Relaxed structures: Fm-3m ZrO2(110) on I41/a SrMoO4(101)

4 cells of ZrO2(110) on 2 of SrMoO4(101), with [1-10] along [11-1]; the film is strained by +1.1% and −4.6% in the plane and +1.7% along its normal. The learned potential PET-MAD placed the film on the substrate, for up to three pairs of terminations. DFT then relaxed up to 6 Å on each side of the interface, with the rest of the substrate held and the rest of the film rigid, and the same atoms of each slab alone.

The interface (16 Mo, 152 O, 16 Sr and 44 Zr atoms), relaxed in r2SCAN+rVV10:
228
Lattice="-2.6959 6.5289 0 -8.0876 -6.5289 0 0 0 51.84" pbc="T T F"
O -6.443 -0.401 6.501
O -1.051 -0.401 6.501
Sr -8.027 1.499 6.803
Sr -2.635 1.499 6.803
O -4.772 -2.677 6.877
O -2.076 3.852 6.877
O -7.415 -3.726 7.413
O -4.719 2.803 7.413
Mo -5.387 -1.223 7.644
Mo -2.691 5.306 7.644
O -9.386 -0.143 7.967
O -3.995 -0.143 7.967
O -6.663 1.33 8.788
O -1.271 1.33 8.788
Mo -8.078 -3.981 9.014
Mo -5.382 2.548 9.014
O -6.198 -1.604 9.19
O -3.502 4.925 9.19
O -8.848 -2.562 9.755
O -3.456 -2.562 9.755
O -6.756 -4.548 10.058
O -4.06 1.981 10.058
Sr -8.09 -0.189 10.217
Sr -2.698 -0.189 10.217
Sr -5.392 -2.858 11.436
Sr -2.696 3.671 11.436
O -6.663 1.541 11.566
O -1.272 1.541 11.566
O -10.022 -0.455 11.91
O -4.63 -0.455 11.91
O -7.326 -1.377 12.329
O -1.934 -1.377 12.329
Mo -8.088 -5.566 12.664
Mo -5.392 0.963 12.664
O -6.816 -4.359 12.953
O -4.12 2.17 12.953
O -9.359 -2.952 13.603
O -3.968 -2.952 13.603
Mo -8.088 -1.745 13.892
Mo -2.696 -1.745 13.892
O -6.153 0.596 14.227
O -0.761 0.596 14.227
O -8.849 -0.327 14.645
O -3.457 -0.327 14.645
O -6.816 -2.323 14.99
O -4.12 4.206 14.99
Sr -8.088 2.076 15.119
Sr -2.696 2.076 15.119
Sr -5.392 -0.632 16.347
Sr -2.696 5.897 16.347
O -9.359 -2.761 16.477
O -3.968 -2.761 16.477
O -7.326 -4.757 16.821
O -4.63 1.772 16.821
O -7.326 0.849 17.239
O -1.935 0.849 17.239
Mo -8.088 -3.339 17.575
Mo -5.392 3.189 17.575
O -6.816 -2.132 17.863
O -4.12 4.396 17.863
O -9.359 -0.725 18.514
O -3.968 -0.725 18.514
Mo -8.088 0.482 18.802
Mo -2.696 0.482 18.802
O -8.849 -3.707 19.138
O -6.153 2.822 19.138
O -6.153 -4.63 19.556
O -3.457 1.899 19.556
O -6.835 -0.108 19.903
O -1.413 -0.11 19.872
Sr -5.377 -2.229 20.025
Sr -2.683 4.297 20.083
Sr -8.088 -4.948 21.229
Sr -5.431 1.605 21.223
O -4 -0.521 21.352
O -9.364 -0.566 21.516
O -7.264 -2.518 21.689
O -4.616 3.962 21.699
O -4.634 -3.485 22.229
Mo -2.702 -1.132 22.418
Mo -7.998 -1.113 22.525
O -1.812 2.914 22.532
O -1.394 0.04 22.674
O -6.858 0.223 22.788
O -4.163 1.639 23.392
O -7.014 -4.732 23.465
Mo -5.641 -3.627 23.688
O -3.394 -1.404 23.992
Mo -2.689 2.401 23.965
O -8.706 -1.489 24.077
O -6.197 -2.069 24.263
Sr -10.595 -0.192 24.769
Sr -5.364 0.199 24.904
O -1.916 1.19 25.042
O -3.196 3.805 24.952
O -7.52 2.148 25.088
O -4.224 1.61 26.709
O -7.582 -3.416 26.925
O -8.963 0.02 26.908
O -3.292 5.813 26.941
O -5.341 -2.315 27.014
O -6.535 0.584 27.021
Zr -5.799 -4.451 27.1
O -2.878 -1.615 27.057
Zr -2.437 0.471 27.171
Zr -3.824 3.672 27.153
Zr -7.222 -1.371 27.256
O -1.989 2.531 27.287
Zr -4.113 -2.051 28.696
Zr -10.217 -0.408 28.714
Zr -5.518 1.142 28.723
Zr -8.822 -3.755 28.829
O -8.455 -1.69 28.827
O -3.732 0.063 28.8
O -7.397 2.379 28.763
O -5.037 3.15 28.808
O -7.045 -4.896 28.881
O -6.077 -0.968 28.947
O -1.314 0.685 28.89
O -2.806 4.164 28.885
O -2.815 -1.61 30.617
O -6.512 0.906 30.643
O -1.805 2.523 30.647
Zr -5.78 -4.471 30.72
O -7.536 -3.247 30.717
O -5.128 -2.439 30.693
O -8.859 -0.008 30.677
Zr -2.422 0.424 30.744
O -4.154 1.643 30.744
Zr -3.774 3.702 30.712
O -3.133 5.807 30.731
Zr -7.132 -1.206 30.761
O -6.972 -4.878 32.517
Zr -8.831 -3.682 32.518
Zr -4.114 -2.05 32.518
O -8.32 -1.614 32.517
O -5.971 -0.852 32.517
Zr -10.179 -0.418 32.518
O -3.603 0.018 32.517
O -1.253 0.78 32.517
Zr -5.462 1.215 32.518
O -7.319 2.412 32.517
O -4.95 3.283 32.517
O -2.601 4.044 32.517
Zr -5.799 -4.498 34.346
O -7.656 -3.301 34.344
O -5.287 -2.43 34.345
O -2.938 -1.669 34.344
Zr -7.146 -1.234 34.346
O -9.004 -0.036 34.344
Zr -2.429 0.399 34.346
O -6.635 0.834 34.345
O -4.286 1.596 34.344
O -1.918 2.467 34.345
Zr -3.777 3.663 34.346
O -3.266 5.731 34.345
O -6.972 -4.878 36.172
Zr -8.831 -3.682 36.173
Zr -4.114 -2.05 36.173
O -8.32 -1.614 36.172
O -5.971 -0.852 36.172
Zr -10.179 -0.418 36.173
O -3.603 0.018 36.172
O -1.253 0.78 36.172
Zr -5.462 1.215 36.173
O -7.319 2.412 36.172
O -4.95 3.283 36.172
O -2.601 4.044 36.172
Zr -5.799 -4.498 38.001
O -7.656 -3.301 37.999
O -5.287 -2.43 38
O -2.938 -1.669 37.999
Zr -7.146 -1.234 38.001
O -9.004 -0.036 37.999
Zr -2.429 0.399 38.001
O -6.635 0.834 38
O -4.286 1.596 37.999
O -1.918 2.467 38
Zr -3.777 3.663 38.001
O -3.266 5.731 38
O -6.972 -4.878 39.828
Zr -8.831 -3.682 39.828
Zr -4.114 -2.05 39.828
O -8.32 -1.614 39.828
O -5.971 -0.852 39.827
Zr -10.179 -0.418 39.828
O -3.603 0.018 39.828
O -1.253 0.78 39.827
Zr -5.462 1.215 39.828
O -7.319 2.412 39.827
O -4.95 3.283 39.828
O -2.601 4.044 39.827
Zr -5.798 -4.495 41.576
O -7.633 -3.293 41.643
O -5.269 -2.424 41.648
O -2.915 -1.661 41.643
Zr -7.146 -1.23 41.576
O -8.981 -0.029 41.643
Zr -2.429 0.402 41.576
O -6.617 0.84 41.648
O -4.263 1.603 41.643
O -1.899 2.473 41.648
Zr -3.776 3.666 41.576
O -3.247 5.737 41.648
O -6.997 -4.891 43.468
O -8.345 -1.626 43.468
O -5.983 -0.857 43.464
O -3.628 0.006 43.468
O -1.266 0.775 43.464
O -7.331 2.408 43.464
O -4.976 3.271 43.468
O -2.614 4.04 43.464
Zr -8.841 -3.689 43.641
Zr -4.123 -2.057 43.641
Zr -10.188 -0.425 43.641
Zr -5.471 1.208 43.641
Zr -5.809 -4.501 45.077
Zr -7.157 -1.236 45.077
Zr -2.439 0.396 45.077
Zr -3.788 3.66 45.077
O -7.613 -3.295 45.343
O -5.331 -2.436 45.334
O -2.895 -1.663 45.343
O -8.961 -0.03 45.343
O -6.679 0.828 45.334
O -4.243 1.602 45.343
O -1.961 2.46 45.334
O -3.309 5.725 45.334

The strained slab of Fm-3m ZrO2(110) alone (88 O and 44 Zr atoms), relaxed in r2SCAN+rVV10:
132
Lattice="-2.6959 6.5289 0 -8.0876 -6.5289 0 0 0 32" pbc="T T F"
O -7.675 -3.311 6.814
O -2.956 -1.679 6.812
O -9.022 -0.047 6.813
O -4.305 1.586 6.814
O -5.383 -2.469 6.852
O -6.732 0.796 6.853
O -2.013 2.427 6.85
O -3.362 5.693 6.853
Zr -5.926 -4.53 7.092
Zr -7.275 -1.265 7.092
Zr -2.557 0.367 7.091
Zr -3.906 3.632 7.091
Zr -8.936 -3.728 8.51
Zr -4.218 -2.096 8.511
Zr -10.283 -0.464 8.511
Zr -5.565 1.169 8.512
O -7.143 -4.938 8.7
O -8.491 -1.673 8.7
O -6.124 -0.914 8.709
O -3.773 -0.042 8.7
O -1.407 0.719 8.709
O -7.472 2.35 8.709
O -5.122 3.225 8.7
O -2.755 3.982 8.708
O -5.108 -2.374 10.515
O -6.457 0.891 10.515
O -1.739 2.523 10.515
O -3.086 5.787 10.514
Zr -5.793 -4.457 10.613
O -7.481 -3.23 10.572
O -2.763 -1.597 10.573
Zr -7.141 -1.193 10.613
O -8.829 0.035 10.572
Zr -2.423 0.44 10.613
O -4.112 1.667 10.57
Zr -3.771 3.704 10.613
O -6.972 -4.877 12.371
Zr -8.831 -3.681 12.372
Zr -4.113 -2.049 12.372
O -8.32 -1.613 12.371
O -5.971 -0.851 12.371
Zr -10.179 -0.416 12.372
O -3.602 0.019 12.371
O -1.253 0.781 12.371
Zr -5.461 1.216 12.372
O -7.319 2.413 12.371
O -4.95 3.284 12.371
O -2.601 4.045 12.371
Zr -5.798 -4.497 14.2
O -7.655 -3.3 14.198
O -5.287 -2.429 14.199
O -2.938 -1.667 14.198
Zr -7.146 -1.232 14.2
O -9.004 -0.035 14.198
Zr -2.428 0.4 14.2
O -6.635 0.836 14.199
O -4.286 1.597 14.198
O -1.917 2.468 14.199
Zr -3.776 3.664 14.2
O -3.265 5.732 14.199
O -6.972 -4.877 16.026
Zr -8.831 -3.681 16.027
Zr -4.113 -2.049 16.027
O -8.32 -1.613 16.026
O -5.971 -0.851 16.026
Zr -10.179 -0.416 16.027
O -3.602 0.019 16.026
O -1.253 0.781 16.026
Zr -5.461 1.216 16.027
O -7.319 2.413 16.026
O -4.95 3.284 16.026
O -2.601 4.045 16.026
Zr -5.798 -4.497 17.855
O -7.655 -3.3 17.853
O -5.287 -2.429 17.854
O -2.938 -1.667 17.853
Zr -7.146 -1.232 17.855
O -9.004 -0.035 17.853
Zr -2.428 0.4 17.855
O -6.635 0.836 17.854
O -4.286 1.597 17.853
O -1.917 2.468 17.854
Zr -3.776 3.664 17.855
O -3.265 5.732 17.854
O -6.972 -4.877 19.681
Zr -8.831 -3.681 19.682
Zr -4.113 -2.049 19.682
O -8.32 -1.613 19.681
O -5.971 -0.851 19.681
Zr -10.179 -0.416 19.682
O -3.602 0.019 19.681
O -1.253 0.781 19.681
Zr -5.461 1.216 19.682
O -7.319 2.413 19.681
O -4.95 3.284 19.681
O -2.601 4.045 19.681
Zr -5.798 -4.494 21.43
Zr -7.146 -1.229 21.43
Zr -2.428 0.403 21.43
Zr -3.776 3.668 21.43
O -7.632 -3.292 21.496
O -5.269 -2.423 21.501
O -2.915 -1.66 21.496
O -8.98 -0.028 21.496
O -6.617 0.842 21.501
O -4.263 1.605 21.496
O -1.899 2.474 21.501
O -3.247 5.738 21.501
O -6.997 -4.889 23.321
O -8.345 -1.625 23.321
O -5.983 -0.856 23.318
O -3.627 0.007 23.321
O -1.265 0.777 23.318
O -7.331 2.409 23.318
O -4.975 3.272 23.321
O -2.613 4.041 23.318
Zr -8.84 -3.688 23.495
Zr -4.122 -2.056 23.495
Zr -10.188 -0.423 23.495
Zr -5.47 1.209 23.495
Zr -5.809 -4.5 24.93
Zr -7.157 -1.235 24.93
Zr -2.439 0.397 24.93
Zr -3.787 3.662 24.93
O -7.613 -3.293 25.197
O -5.331 -2.435 25.188
O -2.895 -1.661 25.197
O -8.961 -0.029 25.197
O -6.678 0.829 25.188
O -4.243 1.603 25.197
O -1.961 2.461 25.188
O -3.309 5.726 25.188
